Relaxed point defects in Al2SnO5 (Cmcm)

Each is one defect in a periodic cell, named by the atoms that it adds and removes. Nearby atoms may have rearranged, and its site needn't be the most stable one. Unless it was free, the lattice is the bulk crystal's, which may come from another functional.

O in place of one Sn atom (Al20O51Sn9, charge -4), loosely relaxed in r2SCAN:
80
Lattice="0 -9.5711 0 0 0 10.0583 -9.092 -4.7855 0" pbc="T T T"
O -9.078 -7.853 0.44
Al -0.081 -8.356 0.518
O -5.549 -7.758 0.468
Al -5.46 -3.508 0.524
O -7.303 -12.587 0.622
Al -7.342 -8.336 0.646
Al -3.765 -8.239 0.58
O -3.655 -2.956 0.597
O -1.899 -7.737 0.698
Al -1.739 -3.466 0.655
O -7.307 -10.099 1.071
O -3.746 -9.99 1.109
O -5.452 -5.221 1.081
O -1.816 -5.226 1.117
O -0.241 -0.365 1.153
O -5.436 -12.28 2.477
Sn -7.268 -11.452 2.499
Sn -3.566 -11.384 2.508
O -7.182 -7.844 2.488
O -3.847 -7.393 2.479
Sn -1.951 -6.607 2.523
O -1.874 -2.83 2.511
O -0.035 -7.398 2.614
Sn -5.851 -6.394 2.617
O -7.48 -5.056 3.058
O -8.758 -5.174 3.809
O -7.263 -10.095 3.924
O -3.778 -9.975 3.889
O -1.804 -5.225 3.933
O -5.078 -5.208 3.99
Al -7.332 -8.355 4.34
O -1.896 -7.825 4.28
Al 0 -8.259 4.426
Al -1.726 -3.421 4.371
O -3.672 -2.918 4.407
O -7.231 -12.519 4.48
Al -3.741 -8.257 4.452
O -5.528 -7.718 4.491
Al -5.423 -3.524 4.51
O -9.038 -7.834 4.561
Al -9.032 -6.197 5.446
Al -3.628 -10.879 5.516
O -1.829 -1.763 5.527
Al -7.272 -10.889 5.577
Al -5.426 -6.107 5.599
Al -1.843 -6.045 5.568
O -3.611 -6.627 5.73
O -0.049 -6.623 5.664
O -5.451 -11.351 5.775
O -7.226 -6.458 5.794
O -0.147 -9.2 6.011
O -7.244 -9.162 6.11
O -3.638 -9.161 6.109
O -1.906 -4.34 6.109
O -5.443 -4.367 6.161
O -0.042 -2.201 7.319
O -7.33 -11.76 7.527
Sn -0.047 -7.889 7.488
Sn -7.31 -7.77 7.536
O -1.82 -6.931 7.534
Sn -5.445 -2.978 7.549
O -3.612 -2.121 7.525
Sn -3.635 -7.818 7.552
O -5.44 -6.95 7.556
Sn -1.815 -3.017 7.562
O -7.292 -9.183 8.933
O -0.048 -9.212 8.915
O -5.443 -4.38 8.943
O -3.623 -9.168 8.974
O -1.881 -4.387 8.972
O -7.336 -6.503 9.282
O -5.483 -11.389 9.351
O -3.647 -6.6 9.384
O -0.05 -6.642 9.39
O -1.831 -1.814 9.373
Al -7.332 -10.902 9.492
Al -3.626 -10.89 9.547
Al -5.51 -6.136 9.514
Al -1.845 -6.087 9.549
Al -0.035 -1.34 9.809

O in place of one Sn atom (Al20O51Sn9, charge +1, atomic moments summing to 2.6 μB), loosely relaxed in r2SCAN:
80
Lattice="0 -9.5711 0 0 0 10.0583 -9.092 -4.7855 0" pbc="T T T"
Al -3.652 -8.29 0.535
Al -5.456 -3.504 0.537
O -0.007 -3.061 0.538
Al -7.247 -8.281 0.648
Al -0.007 -8.117 0.564
O -5.454 -7.76 0.614
Al -1.861 -3.496 0.645
O -3.655 -2.975 0.608
O -7.274 -12.567 0.688
O -1.832 -7.784 0.685
O -7.256 -10.023 1.091
O -3.649 -10.006 1.098
O -5.459 -5.22 1.1
O -1.85 -5.239 1.087
O -0.002 -0.377 1.337
O -5.418 -12.253 2.513
Sn -7.229 -11.368 2.515
Sn -3.58 -11.378 2.51
O -7.259 -7.615 2.513
O -3.688 -7.467 2.511
O -0.007 -7.403 2.513
Sn -5.528 -6.592 2.512
Sn -1.875 -6.582 2.511
O -1.852 -2.83 2.51
O -0.013 -1.077 2.511
O -0.001 -0.377 3.681
O -7.258 -10.023 3.938
O -3.645 -10.005 3.921
O -5.458 -5.219 3.922
O -1.851 -5.238 3.934
O -7.275 -12.569 4.338
O -1.833 -7.783 4.338
Al -7.249 -8.281 4.379
O -5.453 -7.761 4.409
Al -1.86 -3.496 4.375
O -3.652 -2.974 4.413
Al -3.652 -8.29 4.484
Al -0.008 -8.117 4.459
Al -5.454 -3.502 4.485
O -0.01 -3.059 4.49
Al -7.281 -10.872 5.572
Al -3.643 -10.881 5.556
Al -5.463 -6.094 5.556
Al -1.826 -6.085 5.567
Al -0.007 -1.391 5.601
O -5.479 -11.383 5.713
O -7.298 -6.585 5.663
O -3.627 -6.597 5.715
O -0.01 -6.627 5.663
O -1.808 -1.796 5.667
O -0.007 -9.198 5.981
O -3.641 -9.162 6.126
O -7.341 -9.135 6.101
O -5.468 -4.376 6.126
O -1.766 -4.349 6.098
O -7.326 -11.747 7.534
Sn -0.005 -7.906 7.539
Sn -7.27 -7.789 7.542
Sn -3.646 -7.794 7.54
O -1.781 -6.963 7.543
O -5.471 -6.912 7.545
Sn -5.464 -3.007 7.54
Sn -1.837 -3.002 7.54
O -3.638 -2.129 7.547
O -0.007 -2.102 7.541
O -3.639 -9.162 8.953
O -7.341 -9.134 8.985
O -5.471 -4.376 8.954
O -1.765 -4.349 8.981
O -0.006 -9.197 9.099
O -5.484 -11.383 9.366
O -7.3 -6.585 9.421
O -3.626 -6.598 9.368
O -0.006 -6.627 9.418
O -1.806 -1.799 9.422
Al -7.281 -10.869 9.516
Al -3.644 -10.883 9.52
Al -5.463 -6.096 9.523
Al -1.825 -6.086 9.511
Al -0.007 -1.389 9.488

O in place of one Sn atom (Al20O51Sn9, charge -1, atomic moments summing to 0.9 μB), loosely relaxed in r2SCAN:
80
Lattice="0 -9.5711 0 0 0 10.0583 -9.092 -4.7855 0" pbc="T T T"
Al -3.66 -8.285 0.539
Al -5.424 -3.503 0.54
O -0.004 -3 0.46
Al -9.082 -12.968 0.553
O -5.455 -7.749 0.597
Al -1.755 -3.483 0.623
O -3.618 -2.971 0.622
O -7.252 -12.564 0.677
Al -7.328 -8.246 0.658
O -1.823 -7.797 0.688
O -7.287 -10.017 1.092
O -3.652 -10.003 1.107
O -5.415 -5.215 1.107
O -1.794 -5.241 1.09
O -8.989 -5.142 1.344
O -9.085 -12.188 2.512
O -5.403 -12.236 2.514
Sn -7.225 -11.366 2.513
Sn -3.55 -11.384 2.513
O -7.25 -7.612 2.513
O -3.69 -7.45 2.515
Sn -5.555 -6.597 2.513
Sn -1.861 -6.593 2.513
O -1.83 -2.843 2.513
O -0.686 -0.55 2.514
O -8.99 -5.14 3.686
O -7.287 -10.017 3.931
O -3.652 -10.003 3.919
O -5.416 -5.215 3.919
O -1.793 -5.241 3.935
O -7.252 -12.564 4.348
O -1.822 -7.796 4.338
Al -7.328 -8.247 4.367
O -5.456 -7.749 4.43
Al -1.755 -3.483 4.402
O -3.617 -2.971 4.405
Al -9.082 -12.967 4.473
Al -3.661 -8.284 4.487
Al -5.424 -3.503 4.485
O -0.003 -3 4.564
Al -9.091 -6.217 5.541
Al -7.263 -10.854 5.564
Al -3.632 -10.888 5.555
Al -5.451 -6.11 5.55
Al -1.812 -6.079 5.573
O -9.085 -11.429 5.676
O -5.463 -11.393 5.703
O -7.263 -6.551 5.701
O -3.606 -6.608 5.708
O -1.826 -1.768 5.702
O -9.072 -14.009 6.011
O -3.635 -9.165 6.126
O -7.258 -9.144 6.112
O -5.438 -4.381 6.125
O -1.832 -4.366 6.12
Sn -9.08 -12.71 7.542
O -7.3 -11.762 7.544
Sn -7.26 -7.795 7.541
Sn -3.634 -7.799 7.541
O -1.772 -6.987 7.541
O -9.09 -6.922 7.546
O -5.442 -6.917 7.542
Sn -5.446 -3.017 7.542
Sn -1.822 -3.009 7.541
O -3.638 -2.133 7.54
O -3.635 -9.165 8.957
O -7.255 -9.144 8.971
O -5.437 -4.381 8.959
O -1.834 -4.367 8.963
O -9.073 -14.01 9.074
O -9.086 -11.43 9.408
O -5.462 -11.394 9.381
O -7.261 -6.552 9.384
O -3.606 -6.609 9.375
O -1.828 -1.768 9.382
Al -7.262 -10.854 9.517
Al -3.632 -10.888 9.529
Al -9.09 -6.22 9.536
Al -5.451 -6.11 9.534
Al -1.812 -6.079 9.511

O in place of one Sn atom (Al20O51Sn9, charge -3, atomic moments summing to 0.9 μB), loosely relaxed in r2SCAN:
80
Lattice="0 -9.5711 0 0 0 10.0583 -9.092 -4.7855 0" pbc="T T T"
O -9.072 -7.84 0.447
Al -3.714 -8.256 0.548
Al -0.042 -8.322 0.503
O -5.518 -7.748 0.524
Al -5.454 -3.504 0.531
O -7.295 -12.579 0.632
O -3.654 -2.962 0.599
Al -7.35 -8.328 0.66
O -1.862 -7.755 0.699
Al -1.733 -3.455 0.664
O -7.307 -10.084 1.077
O -3.719 -9.99 1.105
O -5.48 -5.224 1.09
O -1.806 -5.226 1.115
O -0.124 -0.357 1.173
O -5.432 -12.26 2.473
Sn -7.266 -11.43 2.506
Sn -3.556 -11.392 2.503
O -7.194 -7.806 2.497
O -3.778 -7.408 2.478
Sn -5.681 -6.555 2.532
Sn -1.896 -6.599 2.522
O -1.86 -2.823 2.511
O -0.023 -7.39 2.626
O -7.864 -5.122 2.879
O -8.868 -5.122 3.844
O -7.267 -10.077 3.934
O -3.747 -9.985 3.894
O -5.353 -5.211 3.945
O -1.826 -5.222 3.935
Al -7.34 -8.325 4.346
O -1.888 -7.807 4.304
O -7.236 -12.546 4.439
Al -1.732 -3.422 4.365
O -3.672 -2.948 4.397
Al -3.711 -8.272 4.479
Al -0.018 -8.19 4.468
O -5.499 -7.736 4.46
Al -5.429 -3.505 4.519
O -9.053 -7.818 4.565
Al -3.628 -10.889 5.52
Al -9.064 -6.219 5.5
Al -7.265 -10.881 5.58
Al -5.459 -6.112 5.578
Al -1.854 -6.041 5.573
O -1.842 -1.768 5.567
O -3.632 -6.612 5.701
O -0.04 -6.619 5.664
O -5.451 -11.373 5.753
O -7.242 -6.485 5.772
O -0.125 -9.199 6.024
O -7.235 -9.158 6.114
O -3.637 -9.168 6.117
O -1.895 -4.341 6.113
O -5.413 -4.377 6.153
O -0.041 -2.187 7.356
O -7.321 -11.763 7.517
Sn -0.039 -7.888 7.503
Sn -7.312 -7.773 7.542
Sn -3.638 -7.809 7.545
O -1.821 -6.931 7.518
O -3.616 -2.124 7.546
O -5.442 -6.946 7.556
Sn -5.445 -2.992 7.551
Sn -1.811 -3.014 7.565
O -7.267 -9.173 8.95
O -0.062 -9.216 8.932
O -3.624 -9.17 8.963
O -5.436 -4.381 8.951
O -1.872 -4.379 8.979
O -7.314 -6.506 9.288
O -5.483 -11.389 9.353
O -3.634 -6.607 9.392
O -0.037 -6.645 9.388
O -1.82 -1.801 9.402
Al -7.313 -10.893 9.498
Al -3.624 -10.897 9.54
Al -5.501 -6.127 9.507
Al -1.836 -6.076 9.546
Al -0.006 -1.353 9.784

Al in place of one O atom (Al21O49Sn10, charge +1), loosely relaxed in r2SCAN:
80
Lattice="0 -9.5711 0 0 0 10.0583 -9.092 -4.7855 0" pbc="T T T"
Al -0.174 -8.241 0.131
O -7.435 -12.734 0.425
O -1.856 -7.785 0.438
Al -3.649 -8.219 0.547
Al -1.872 -3.467 0.507
Al -5.451 -3.344 0.535
Al -7.287 -8.319 0.622
O -3.65 -2.923 0.634
O -5.494 -7.668 0.726
O -0.011 -2.946 0.71
O -8.952 -5.125 1.021
O -7.347 -10.048 1.11
O -3.626 -9.941 1.101
O -2.052 -5.152 1.053
O -5.975 -5.098 1.303
Al -7.539 -4.312 1.939
O -5.554 -12.177 2.36
Sn -3.752 -11.312 2.51
O -3.526 -7.368 2.513
Sn -1.544 -6.455 2.486
Sn -0.043 -1.842 2.529
Sn -7.609 -11.335 2.608
O -7.282 -7.458 2.561
Sn -5.388 -6.605 2.599
O -1.884 -2.586 2.574
O -8.541 -4.894 3.424
O -3.619 -9.938 3.913
O -1.925 -5.126 3.94
O -7.248 -9.971 3.987
O -5.52 -5.169 3.972
O -1.695 -7.799 4.433
O -5.429 -7.745 4.384
O -3.726 -2.906 4.376
O -0.034 -2.829 4.421
Al -7.248 -8.252 4.52
Al -3.528 -8.217 4.474
Al -1.926 -3.44 4.511
Al -8.99 -13.064 4.579
Al -5.464 -3.479 4.649
O -7.22 -12.539 4.768
Al -3.655 -10.798 5.535
Al -1.847 -6.047 5.519
Al -7.222 -10.864 5.633
O -3.619 -6.602 5.645
Al -5.436 -6.087 5.611
O -7.269 -6.603 5.723
O -0.02 -6.554 5.729
O -1.871 -1.799 5.714
O -5.397 -11.32 5.836
Al -0.004 -1.454 5.788
O -0.041 -9.274 6.036
O -3.576 -9.118 6.124
O -1.869 -4.338 6.133
O -7.288 -9.139 6.162
O -5.339 -4.385 6.237
Sn -0.051 -7.769 7.411
Sn -3.654 -7.782 7.547
O -5.456 -6.887 7.514
O -0.022 -2.191 7.543
O -7.299 -11.724 7.582
Sn -7.245 -7.805 7.584
O -1.866 -6.89 7.565
Sn -5.458 -2.99 7.619
Sn -1.886 -3.004 7.56
O -3.653 -2.1 7.72
O -0.139 -9.238 8.73
O -1.773 -4.355 8.947
O -7.27 -9.137 9.015
O -3.776 -9.125 8.967
O -5.391 -4.363 9.069
O -7.301 -6.573 9.347
O -0.053 -6.584 9.307
O -3.736 -6.56 9.43
O -1.797 -1.791 9.447
Al -0.008 -1.336 9.447
O -5.529 -11.376 9.46
Al -7.338 -10.874 9.508
Al -3.65 -10.838 9.533
Al -5.528 -6.074 9.545
Al -1.917 -6.064 9.506

Al in place of one O atom (Al21O49Sn10, charge +3), loosely relaxed in r2SCAN:
80
Lattice="0 -9.5711 0 0 0 10.0583 -9.092 -4.7855 0" pbc="T T T"
Al -9.061 -12.979 0.549
Al -7.236 -8.266 0.529
Al -3.618 -8.281 0.456
Al -5.423 -3.493 0.503
Al -1.805 -3.475 0.476
O -3.61 -2.915 0.628
O -1.849 -7.775 0.728
O -9.086 -7.709 0.735
O -5.402 -7.717 0.665
O -7.202 -12.554 0.759
O -7.165 -9.952 1.117
O -3.665 -9.965 1.088
O -5.365 -5.186 1.093
O -1.89 -5.146 1.07
O -9.084 -5.142 1.26
Sn -1.836 -6.519 2.427
Sn -7.174 -11.327 2.498
Sn -3.6 -11.317 2.497
Sn -5.433 -6.534 2.5
O -5.358 -12.217 2.604
O -9.085 -12.14 2.554
O -7.244 -7.409 2.596
Sn -9.072 -6.581 2.579
O -1.816 -2.66 2.64
O -3.621 -7.412 2.682
O -7.209 -10.01 3.951
O -3.341 -9.943 3.957
O -1.854 -5.288 3.953
O -5.345 -5.228 3.952
O -0.179 -0.308 4.238
Al -8.961 -12.788 4.275
O -7.201 -12.63 4.283
Al -3.724 -8.104 4.444
O -5.458 -7.787 4.431
O -9.081 -7.739 4.388
Al -1.851 -3.565 4.41
Al -7.212 -8.305 4.479
O -1.777 -7.895 4.451
Al -5.424 -3.51 4.466
O -3.615 -2.904 4.494
Al -1.848 -9.581 4.999
O -9.055 -11.38 5.469
Al -7.31 -10.83 5.637
Al -8.952 -6.359 5.641
Al -5.415 -6.06 5.611
Al -3.778 -11.005 5.706
O -3.578 -6.615 5.704
O -7.204 -6.547 5.687
Al -1.732 -6.05 5.659
O -1.766 -1.631 5.721
O -5.53 -11.32 5.752
O -3.365 -9.184 6.096
O -7.323 -9.111 6.138
O -5.444 -4.335 6.127
O -1.76 -4.286 6.093
Sn -0.002 -8.287 7.27
O -9.054 -6.943 7.41
O -7.441 -11.793 7.502
Sn -3.53 -7.738 7.547
O -5.401 -6.933 7.526
O -1.648 -6.93 7.501
O -3.639 -2.17 7.476
Sn -7.22 -7.798 7.588
Sn -5.555 -2.995 7.564
Sn -1.793 -2.997 7.579
O -3.625 -9.173 8.896
O -5.441 -4.384 8.946
O -1.724 -4.382 8.936
O -7.304 -9.164 8.973
O -9.049 -13.958 9.057
O -5.483 -11.391 9.336
O -3.562 -6.607 9.344
O -7.264 -6.614 9.423
O -1.777 -1.811 9.379
Al -7.328 -10.879 9.542
Al -3.653 -10.874 9.512
Al -5.403 -6.084 9.524
Al -1.714 -6.096 9.496
O -9.07 -11.373 9.647
Al -9.06 -6.058 9.68

Al in place of one O atom (Al21O49Sn10, charge +5), loosely relaxed in r2SCAN:
80
Lattice="0 -9.5711 0 0 0 10.0583 -9.092 -4.7855 0" pbc="T T T"
Al -3.577 -8.304 0.465
Al -5.515 -3.518 0.466
O -7.349 -12.465 0.643
Al -7.254 -8.208 0.566
O -5.365 -7.736 0.596
O -1.744 -7.679 0.643
Al -1.837 -3.423 0.567
O -3.726 -2.951 0.596
Al 0 -8.382 0.726
O 0 -2.985 0.685
O -3.694 -9.99 1.041
O -5.397 -5.204 1.04
O 0.001 -0.49 1.148
O -7.252 -9.927 1.155
O -1.839 -5.142 1.157
Sn -3.706 -11.335 2.46
O -7.215 -7.457 2.47
O 0 -7.474 2.49
Sn -5.385 -6.549 2.461
O -1.876 -2.67 2.47
Sn 0 -1.879 2.478
O -5.534 -12.218 2.624
Sn -7.3 -11.273 2.602
O -3.559 -7.432 2.628
Sn -1.793 -6.488 2.603
O -3.524 -9.98 3.875
O -5.569 -5.195 3.876
O 0.001 -0.527 3.881
O -7.234 -9.902 4.052
O -1.86 -5.116 4.053
Al -9.091 -13.212 4.335
Al -7.265 -8.155 4.301
Al -1.828 -3.368 4.299
O 0 -3.009 4.284
Al -3.66 -8.271 4.445
O -5.458 -7.758 4.355
Al -5.433 -3.486 4.445
O -3.635 -2.973 4.353
O -7.468 -12.365 4.48
O -1.622 -7.578 4.48
Al -3.612 -10.862 5.491
Al -5.48 -6.076 5.492
Al 0 -1.386 5.519
Al -7.088 -10.84 5.593
Al -2.003 -6.054 5.593
O -5.39 -11.35 5.669
O -7.279 -6.732 5.663
O -3.701 -6.563 5.67
O -1.813 -1.948 5.663
O 0 -9.219 6.017
O -3.597 -9.148 6.068
O -5.493 -4.362 6.068
O -7.782 -9.387 6.485
O -1.309 -4.603 6.487
O -7.437 -11.835 7.166
O -1.653 -7.051 7.165
Sn -3.567 -7.793 7.489
Sn -7.216 -7.698 7.541
Sn -5.524 -3.008 7.489
Sn -1.875 -2.912 7.541
Sn -9.091 -12.88 7.574
O -5.408 -6.932 7.572
O -3.684 -2.147 7.573
O 0 -2.122 7.565
Al 0 -4.98 7.848
O -7.597 -9.172 8.931
O -3.528 -9.155 8.901
O -5.563 -4.37 8.901
O -1.494 -4.386 8.932
O 0 -6.415 9.037
O 0 -9.192 9.108
O -5.573 -11.338 9.257
O -3.518 -6.551 9.255
O -7.256 -6.65 9.411
O -1.835 -1.865 9.411
Al -3.687 -10.879 9.468
Al -5.405 -6.094 9.468
Al 0 -1.369 9.568
Al -7.273 -10.867 9.681
Al -1.819 -6.081 9.681

Al in place of one O atom (Al21O49Sn10, charge -1), loosely relaxed in r2SCAN:
80
Lattice="0 -9.5711 0 0 0 10.0583 -9.092 -4.7855 0" pbc="T T T"
Al -9.089 -13.096 0.396
O -0.045 -2.936 0.394
Al -7.371 -8.258 0.54
Al -3.69 -8.268 0.564
Al -5.456 -3.485 0.554
Al -1.75 -3.469 0.633
O -7.3 -12.556 0.701
O -1.817 -7.902 0.726
O -3.566 -2.923 0.665
O -5.519 -7.785 0.792
O -0.022 -0.427 0.981
O -7.364 -9.99 1.1
O -3.559 -9.985 1.137
O -5.52 -5.194 1.149
O -1.688 -5.201 1.051
O -5.409 -12.251 2.425
Sn -1.827 -6.609 2.385
Sn -7.238 -11.376 2.482
Sn -3.578 -11.395 2.489
O -7.43 -7.432 2.537
Sn -5.545 -6.623 2.526
O -1.713 -2.725 2.517
O -3.636 -7.444 2.583
O -0.015 -7.434 2.608
Sn -9.076 -6.069 2.758
O -7.271 -10.031 3.915
O -3.812 -10.048 3.883
O -5.402 -5.262 3.937
O -1.786 -5.325 3.895
O -7.219 -12.657 4.204
Al -9.003 -12.881 4.344
O -1.782 -8.266 4.348
O -5.473 -7.834 4.312
Al -1.773 -3.578 4.26
O -3.595 -2.972 4.335
Al -3.69 -8.269 4.375
Al -7.275 -8.318 4.459
Al -5.452 -3.555 4.48
O -0.019 -3.054 4.573
O -0.026 -6.602 5.412
O -8.963 -14.286 5.454
Al -3.809 -10.988 5.505
O -3.504 -6.647 5.456
O -5.561 -11.475 5.598
Al -7.326 -10.89 5.579
Al -5.322 -6.162 5.599
O -7.148 -6.693 5.678
Al -8.922 -6.441 5.705
Al -1.81 -5.877 5.725
O -1.8 -1.512 5.802
Al -1.684 -9.288 5.855
O -3.549 -9.259 6.02
O -1.947 -4.115 5.987
O -7.223 -9.197 6.127
O -5.415 -4.418 6.123
O -3.773 -2.158 7.359
O -7.38 -11.727 7.46
Sn -0.268 -7.81 7.518
O -9.022 -7.031 7.466
O -5.312 -6.939 7.458
O -1.5 -6.084 7.519
Sn -5.572 -3.062 7.548
Sn -7.103 -7.855 7.57
Sn -1.895 -2.906 7.55
Sn -3.426 -7.886 7.695
O -8.794 -13.988 8.878
O -7.287 -9.212 8.965
O -5.402 -4.394 8.983
O -2.017 -4.162 9.028
O -4.121 -9.192 9.066
O -1.88 -1.54 9.135
O -7.182 -6.651 9.349
O -5.506 -11.473 9.423
Al -1.826 -5.908 9.356
Al -7.341 -10.912 9.531
O -0.052 -6.672 9.472
Al -9.057 -6.114 9.466
Al -3.698 -10.835 9.564
Al -5.412 -6.086 9.584
O -3.623 -6.553 9.675

Al in place of one O atom (Al21O49Sn10, charge -3), loosely relaxed in r2SCAN:
80
Lattice="0 -9.5711 0 0 0 10.0583 -9.092 -4.7855 0" pbc="T T T"
Al -9.031 -12.962 0.219
O -1.816 -7.849 0.216
Al -3.662 -8.235 0.43
O -7.26 -12.509 0.46
Al -7.208 -8.254 0.491
O -0.06 -3.058 0.485
O -5.433 -7.64 0.57
Al -5.418 -3.374 0.599
O -3.576 -2.93 0.565
Al -1.902 -3.731 0.672
O -7.166 -9.944 1.042
O -3.898 -9.905 0.988
O -1.811 -5.47 1.059
O -5.459 -5.13 1.128
O -0.069 -0.144 1.059
O -5.424 -12.117 2.514
Sn -7.446 -11.31 2.513
Sn -3.378 -11.123 2.516
Al -1.079 -9.589 2.515
O -7.12 -7.668 2.516
O -3.611 -7.443 2.516
Sn -1.562 -6.882 2.515
Sn -5.404 -6.552 2.514
O -1.85 -3.404 2.515
Sn -0.046 -2.295 2.514
O -5.46 -5.13 3.9
O -7.169 -9.945 3.986
O -3.904 -9.906 4.042
O -1.812 -5.471 3.971
O -0.069 -0.145 3.972
Al -1.902 -3.731 4.358
Al -5.42 -3.373 4.429
Al -7.208 -8.254 4.536
O -5.432 -7.639 4.46
O -0.058 -3.058 4.543
O -3.578 -2.933 4.465
O -7.264 -12.508 4.565
Al -3.663 -8.236 4.599
Al -9.033 -12.964 4.811
O -1.817 -7.85 4.816
Al -5.495 -6.017 5.532
Al -0.044 -1.274 5.54
Al -7.181 -10.843 5.579
Al -3.639 -10.838 5.602
O -7.314 -6.56 5.617
O -5.419 -11.359 5.734
Al -1.853 -6.144 5.65
O -9.052 -11.309 5.778
O -3.69 -6.517 5.77
O -1.816 -1.614 5.831
O -1.867 -4.37 6.122
O -5.445 -4.327 6.103
O -7.189 -9.123 6.167
O -3.764 -9.116 6.211
O -8.918 -13.967 6.268
Sn -9.048 -12.491 7.545
O -7.227 -11.63 7.545
Sn -7.279 -7.738 7.543
Sn -3.709 -7.7 7.544
O -9.066 -6.933 7.542
O -1.822 -6.88 7.544
O -5.536 -6.793 7.546
Sn -5.446 -2.998 7.543
Sn -1.82 -2.953 7.544
O -3.648 -2.131 7.54
O -8.92 -13.966 8.821
O -7.19 -9.123 8.919
O -3.766 -9.115 8.877
O -1.87 -4.369 8.966
O -5.442 -4.327 8.984
O -9.052 -11.308 9.311
O -3.689 -6.518 9.32
O -1.817 -1.612 9.253
O -5.416 -11.358 9.352
Al -1.853 -6.144 9.438
Al -7.18 -10.843 9.507
Al -3.638 -10.836 9.486
O -7.315 -6.559 9.472
Al -0.045 -1.273 9.549
Al -5.495 -6.017 9.553

Al in place of one O atom (Al21O49Sn10, charge +2, atomic moments summing to 0.8 μB), loosely relaxed in r2SCAN:
80
Lattice="0 -9.5711 0 0 0 10.0583 -9.092 -4.7855 0" pbc="T T T"
Al -0.158 -8.269 0.153
Al -1.872 -3.471 0.535
Al -5.463 -3.354 0.54
O -7.463 -12.74 0.566
Al -7.286 -8.285 0.593
Al -3.644 -8.229 0.565
O -1.813 -7.787 0.567
O -5.482 -7.667 0.722
O -3.673 -2.952 0.688
O -0.017 -2.95 0.703
O -8.947 -5.167 1.006
O -7.329 -10.015 1.081
O -3.662 -9.957 1.11
O -1.938 -5.175 1.083
O -5.943 -5.111 1.292
Al -7.507 -4.409 1.912
O -5.647 -12.174 2.376
Sn -3.794 -11.327 2.517
O -3.529 -7.374 2.516
Sn -1.572 -6.512 2.511
Sn -0.059 -1.837 2.524
Sn -7.633 -11.25 2.592
O -7.288 -7.427 2.551
Sn -5.385 -6.619 2.596
O -1.894 -2.585 2.574
O -8.514 -4.849 3.381
O -3.647 -9.947 3.915
O -1.851 -5.139 3.937
O -7.23 -9.926 3.985
O -5.526 -5.17 3.954
O -1.682 -7.815 4.334
O -3.736 -2.925 4.341
O -5.43 -7.731 4.392
O -0.038 -2.796 4.419
Al -7.252 -8.223 4.534
Al -3.543 -8.227 4.471
Al -1.925 -3.437 4.497
Al -8.985 -13.057 4.562
Al -5.478 -3.474 4.622
O -7.232 -12.496 4.655
Al -3.664 -10.797 5.541
Al -1.834 -6.024 5.538
Al -7.223 -10.843 5.615
O -3.594 -6.605 5.631
Al -5.425 -6.082 5.598
O -7.271 -6.593 5.734
O -0.024 -6.576 5.716
O -1.889 -1.803 5.719
O -5.409 -11.334 5.817
Al -0.023 -1.457 5.808
O -0.039 -9.27 6.013
O -3.56 -9.113 6.121
O -1.883 -4.325 6.129
O -7.304 -9.128 6.164
O -5.376 -4.38 6.214
Sn -0.044 -7.782 7.411
O -5.431 -6.871 7.535
O -7.301 -11.725 7.568
Sn -7.236 -7.779 7.57
Sn -3.641 -7.784 7.552
O -1.852 -6.889 7.573
Sn -5.466 -3 7.61
Sn -1.9 -3.006 7.57
O -0.034 -2.188 7.556
O -3.671 -2.097 7.722
O -0.138 -9.242 8.74
O -7.265 -9.116 8.988
O -3.719 -9.121 8.982
O -1.816 -4.354 8.965
O -5.42 -4.365 9.068
O -0.033 -6.612 9.322
O -7.295 -6.581 9.355
Al -0.02 -1.362 9.44
O -5.553 -11.394 9.471
Al -7.334 -10.827 9.48
Al -3.661 -10.839 9.538
O -3.692 -6.569 9.462
Al -5.502 -6.089 9.528
Al -1.885 -6.059 9.52
O -1.821 -1.805 9.461

Al in place of one O atom (Al21O49Sn10, charge +4, atomic moments summing to 0.7 μB), loosely relaxed in r2SCAN:
80
Lattice="0 -9.5711 0 0 0 10.0583 -9.092 -4.7855 0" pbc="T T T"
Al -7.238 -8.275 0.517
Al -3.624 -8.279 0.464
Al -5.421 -3.486 0.518
Al -1.795 -3.483 0.482
Al -9.064 -13.027 0.567
O -7.24 -12.537 0.713
O -1.82 -7.756 0.702
O -9.081 -7.718 0.715
O -5.418 -7.74 0.689
O -3.587 -2.941 0.657
O -7.258 -9.971 1.092
O -3.626 -9.964 1.096
O -5.404 -5.187 1.098
O -1.798 -5.165 1.072
O -9.089 -5.162 1.261
Sn -1.828 -6.532 2.439
Sn -7.189 -11.329 2.485
Sn -3.601 -11.338 2.486
Sn -5.439 -6.541 2.498
O -9.084 -12.168 2.564
O -5.381 -12.222 2.56
O -7.249 -7.432 2.594
Sn -9.065 -6.612 2.558
O -1.803 -2.665 2.637
O -3.613 -7.409 2.67
O -7.266 -10.02 3.941
O -3.345 -9.942 3.931
O -5.379 -5.225 3.944
O -1.803 -5.303 3.96
Al -8.95 -12.78 4.303
O -7.198 -12.591 4.31
Al -3.741 -8.101 4.435
O -5.472 -7.799 4.402
O -9.085 -7.744 4.374
Al -1.848 -3.572 4.396
O -0.145 -0.263 4.372
Al -7.217 -8.314 4.464
O -1.766 -7.887 4.466
Al -5.424 -3.507 4.465
O -3.611 -2.911 4.454
Al -1.872 -9.592 4.94
O -9.051 -11.448 5.608
Al -7.259 -10.832 5.618
Al -8.959 -6.413 5.636
Al -5.432 -6.054 5.599
O -5.497 -11.326 5.712
Al -3.76 -11.01 5.69
O -7.21 -6.559 5.693
O -3.609 -6.621 5.67
Al -1.787 -6.045 5.66
O -1.768 -1.618 5.714
O -3.359 -9.182 6.078
O -7.322 -9.116 6.124
O -5.438 -4.333 6.124
O -1.773 -4.279 6.086
O -9.061 -6.945 7.409
O -7.295 -11.677 7.536
Sn -3.586 -7.762 7.54
O -5.414 -6.919 7.522
O -1.77 -6.847 7.488
O -3.621 -2.156 7.466
Sn -9.076 -12.667 7.566
Sn -7.219 -7.802 7.577
Sn -5.482 -3.011 7.57
Sn -1.796 -3.008 7.585
O -3.617 -9.177 8.903
O -1.755 -4.39 8.94
O -9.057 -13.998 9.043
O -7.271 -9.168 8.961
O -5.437 -4.384 8.958
O -9.082 -11.453 9.415
O -5.435 -11.404 9.386
O -7.265 -6.623 9.414
O -3.595 -6.624 9.382
O -1.775 -1.824 9.379
Al -7.267 -10.878 9.519
Al -3.625 -10.873 9.532
Al -5.423 -6.084 9.535
Al -1.78 -6.09 9.509
Al -9.06 -6.096 9.66
